Relaxed structures from a DFT study of the ligand transfer O* + SO2Cl2 → O-SO2Cl* + Cl*, which hands Cl to a top Zn atom (originally bonded to 3 O) on bare wurtzite ZnO(10-10)

They can include metastable forms and reference structures, such as a clean host or a free molecule. Learned potentials proposed many of the starting structures, and made any amorphous part.

A slab (Cl2O66SZn64), relaxed in r2SCAN+rVV10 with the first 64 atoms held:
133
Lattice="12.232 0 0 -5.4269 10.9622 0 0 0 27.5" pbc="T T F"
O 2.527 0.332 6
O 8.643 0.332 6
O 4.228 3.072 6
O 10.344 3.072 6
O -0.187 5.813 6
O 5.929 5.813 6
O 1.514 8.554 6
O 7.63 8.554 6
Zn 0.992 1.289 6.344
Zn 7.108 1.289 6.344
Zn 2.693 4.03 6.344
Zn 8.809 4.03 6.344
Zn -1.722 6.77 6.344
Zn 4.394 6.77 6.344
Zn -0.02 9.511 6.344
Zn 6.096 9.511 6.344
Zn 3.892 1.382 6.815
Zn 10.008 1.382 6.815
Zn -0.522 4.123 6.815
Zn 5.593 4.123 6.815
Zn 1.179 6.863 6.815
Zn 7.295 6.863 6.815
Zn -3.236 9.604 6.815
Zn 2.88 9.604 6.815
O 5.562 0.35 6.964
O 11.678 0.35 6.964
O 1.147 3.091 6.964
O 7.263 3.091 6.964
O 2.848 5.832 6.964
O 8.964 5.832 6.964
O -1.566 8.572 6.964
O 4.55 8.572 6.964
O 3.349 1.715 8.765
O 9.465 1.715 8.765
O -1.066 4.455 8.765
O 5.05 4.455 8.765
O 0.635 7.196 8.765
O 6.751 7.196 8.765
O -3.779 9.936 8.765
O 2.336 9.936 8.765
Zn 6.102 0.01 8.878
Zn 12.218 0.01 8.878
Zn 1.687 2.75 8.878
Zn 7.803 2.75 8.878
Zn 3.389 5.491 8.878
Zn 9.505 5.491 8.878
Zn -1.026 8.231 8.878
Zn 5.09 8.231 8.878
Zn 3.021 0.02 9.675
Zn 9.136 0.02 9.675
Zn 4.722 2.76 9.675
Zn 10.838 2.76 9.675
Zn 0.307 5.501 9.675
Zn 6.423 5.501 9.675
Zn 2.008 8.242 9.675
Zn 8.124 8.242 9.675
O 0.285 1.722 9.758
O 6.401 1.722 9.758
O 1.986 4.463 9.758
O 8.102 4.463 9.758
O -2.428 7.203 9.758
O 3.688 7.203 9.758
O -0.727 9.944 9.758
O 5.389 9.944 9.758
O 5.885 5.853 11.54
O 7.612 8.568 11.544
O 2.469 0.305 11.597
O 8.593 0.355 11.554
Zn 0.808 1.376 11.634
Zn 6.921 1.397 11.621
O 4.2 3.105 11.583
O 10.342 3.067 11.561
Zn 2.508 4.135 11.646
Zn 8.676 4.127 11.605
O -0.178 5.829 11.572
Zn -1.861 6.875 11.639
Zn 4.214 6.885 11.637
O 1.508 8.581 11.579
Zn -0.196 9.582 11.616
Zn 5.939 9.574 11.618
Zn 3.844 1.394 12.44
O 7.213 3.13 12.441
Zn 7.356 6.821 12.423
O 5.519 0.354 12.486
Zn 9.994 1.356 12.457
Zn -0.511 4.118 12.465
Zn 5.56 4.202 12.505
O 9.016 5.798 12.518
Zn 1.215 6.867 12.475
Zn -3.26 9.541 12.538
Zn 2.875 9.648 12.511
O 11.658 0.306 12.568
O 1.156 3.056 12.571
O 2.877 5.812 12.579
O -1.56 8.573 12.557
O 4.53 8.603 12.561
O 6.771 7.211 14.21
O 9.44 1.822 14.282
Zn 7.806 3.001 14.291
Zn 0.521 10.873 14.348
Zn 0.041 0.07 14.409
O 3.423 1.7 14.413
O -1.052 4.475 14.364
O 0.652 7.23 14.375
Zn 5.075 8.038 14.37
O 2.313 9.969 14.406
Zn 1.711 2.739 14.523
O 5.166 4.447 14.48
Zn 3.432 5.421 14.537
Zn -2.741 5.538 14.498
Zn -1.056 8.232 14.513
O -3.856 9.848 14.466
Zn 5.027 2.61 14.977
Zn -1.252 2.678 14.995
Zn 0.49 5.423 14.98
Zn 2.191 8.17 15.031
Zn -2.332 10.85 15.018
O 6.629 1.603 15.17
Zn 8.365 0.595 15.321
O 0.294 1.698 15.314
O 2.012 4.432 15.323
O 8.123 4.504 15.312
O -2.411 7.213 15.291
O 3.705 7.157 15.288
O -0.756 9.939 15.349
Zn 6.579 5.593 15.386
Zn 8.144 8.054 15.381
O 5.452 9.851 15.517
O 9.601 0.44 16.875
S 4.922 10.131 16.895
Cl 6.927 7.09 17.159
O 4.249 9.037 17.495
Cl 6.568 10.576 17.974
